Relaxed crystal structures

Na4V2(PO4)3 (R-3c), relaxed in r2SCAN:
{"group": "R-3c", "cell": {"a": 8.957, "c": 21.163}, "sites": [["Na", "6b", 0, 0, 0], ["Na", "18e", 0.6373, 0, 0.25], ["V", "12c", 0, 0, 0.1458], ["P", "18e", 0.2977, 0, 0.25], ["O", "36f", 0.1952, -0.0117, 0.1905], ["O", "36f", 0.1873, 0.1714, 0.0831]]}

NaMnPO4 (Pnma), relaxed in HSE06:
{"group": "Pnma", "cell": {"a": 10.551, "b": 6.345, "c": 4.993}, "sites": [["Na", "4a", 0, 0, 0], ["Mn", "4c", 0.2843, 0.25, 0.994], ["P", "4c", 0.1068, 0.25, 0.439], ["O", "4c", 0.1136, 0.25, 0.7445], ["O", "4c", 0.4685, 0.25, 0.1597], ["O", "8d", 0.1748, 0.0575, 0.3118]]}

Na2CoP2O7 (P42/mnm), relaxed in r2SCAN:
{"group": "P4_2/mnm", "cell": {"a": 7.733, "c": 10.255}, "sites": [["Na", "4f", 0.3551, 0.3551, 0], ["Na", "4g", 0.8062, 0.1938, 0], ["Co", "4d", 0, 0.5, 0.25], ["P", "8j", 0.1386, 0.1386, 0.2086], ["O", "4e", 0, 0, 0.1521], ["O", "8j", 0.1372, 0.1372, 0.355], ["O", "16k", 0.0806, 0.3073, 0.1442]]}

Na2CoP2O7 (P-1), relaxed in r2SCAN:
{"group": "P-1", "cell": {"a": 6.441, "b": 8.632, "c": 5.248, "alpha": 93.86, "beta": 94.18, "gamma": 71.33}, "sites": [["Na", "2i", 0.8588, 0.0944, 0.2549], ["Na", "2i", 0.3431, 0.4978, 0.7783], ["Co", "2i", 0.2851, 0.27, 0.214], ["P", "2i", 0.6442, 0.1449, 0.7734], ["P", "2i", 0.934, 0.3405, 0.6781], ["O", "2i", 0.273, 0.0315, 0.1523], ["O", "2i", 0.8826, 0.1702, 0.7241], ["O", "2i", 0.5108, 0.1881, 0.5261], ["O", "2i", 0.5621, 0.2605, 0.0041], ["O", "2i", -0.0094, 0.3187, 0.3978], ["O", "2i", 0.1211, 0.3404, 0.8658], ["O", "2i", 0.2792, 0.5196, 0.285]]}

Na2NiP2O7 (P-1), relaxed in r2SCAN:
{"group": "P-1", "cell": {"a": 6.424, "b": 8.457, "c": 5.23, "alpha": 93.59, "beta": 93.97, "gamma": 72.39}, "sites": [["Na", "2i", 0.8361, 0.084, 0.2651], ["Na", "2i", 0.3434, 0.5006, 0.7729], ["Ni", "2i", 0.2825, 0.2716, 0.217], ["P", "2i", 0.6359, 0.1451, 0.7817], ["P", "2i", 0.9363, 0.3387, 0.679], ["O", "2i", 0.29, 0.0326, 0.1384], ["O", "2i", 0.8773, 0.168, 0.733], ["O", "2i", 0.5058, 0.1885, 0.5326], ["O", "2i", 0.5564, 0.2637, 0.012], ["O", "2i", -0.004, 0.31, 0.3984], ["O", "2i", 0.1208, 0.342, 0.868], ["O", "2i", 0.2753, 0.5188, 0.2941]]}

Na2CoP2O7 (C2/c), relaxed in r2SCAN:
{"group": "C2/c", "cell": {"a": 9.306, "b": 5.081, "c": 11.814, "beta": 102.05}, "sites": [["Na", "8f", 0.6375, 0.1988, 0.1617], ["Co", "4c", 0.25, 0.25, 0], ["P", "8f", 0.4581, 0.7073, 0.1249], ["O", "4e", 0, 0.3634, 0.25], ["O", "8f", 0.6063, 0.627, 0.1013], ["O", "8f", 0.3784, 0.9142, 0.0448], ["O", "8f", 0.3652, 0.4709, 0.1452]]}

Na2CuPO4 (Pc), relaxed in r2SCAN:
{"group": "Pn", "cell": {"a": 6.697, "b": 5.682, "c": 5.273, "beta": 90.19}, "sites": [["Na", "2a", 0.75, 0.3327, 0], ["Na", "2a", 0.4983, 0.8446, -0.0028], ["Cu", "2a", 0.2128, 0.337, -0.0096], ["P", "2a", -0.005, 0.8152, 0.0137], ["O", "2a", 0.189, 0.6834, 0.9325], ["O", "2a", 0.8102, 0.7065, 0.885], ["O", "2a", 0.012, 0.0766, 0.9309], ["O", "2a", -0.0255, 0.8002, 0.3044]]}

NaNiPO4 (Pnma), relaxed in r2SCAN:
{"group": "Pnma", "cell": {"a": 8.803, "b": 6.671, "c": 4.974}, "sites": [["Na", "4c", 0.3533, 0.25, 0.9775], ["Ni", "4a", 0, 0, 0], ["P", "4c", 0.1775, 0.25, 0.4677], ["O", "4c", 0.1175, 0.25, 0.7616], ["O", "4c", 0.3555, 0.25, 0.454], ["O", "8d", 0.1224, 0.0628, 0.3213]]}

CoPO4 (Pnma), relaxed in r2SCAN:
{"group": "Pnma", "cell": {"a": 8.601, "b": 6.474, "c": 4.692}, "sites": [["Co", "4a", 0, 0, 0], ["P", "4c", 0.1764, 0.25, 0.4694], ["O", "4c", 0.1188, 0.25, 0.7799], ["O", "4c", 0.3557, 0.25, 0.4356], ["O", "8d", 0.1174, 0.055, 0.3191]]}

Na2CoP2O7 (C2/c), relaxed in HSE06:
{"group": "C2/c", "cell": {"a": 9.334, "b": 5.123, "c": 11.922, "beta": 101.62}, "sites": [["Na", "8f", 0.6347, 0.2014, 0.1562], ["Co", "4c", 0.25, 0.25, 0], ["P", "8f", 0.4573, 0.7093, 0.126], ["O", "4e", 0, 0.3587, 0.25], ["O", "8f", 0.6036, 0.6295, 0.1002], ["O", "8f", 0.3789, 0.9176, 0.0488], ["O", "8f", 0.3634, 0.4761, 0.144]]}
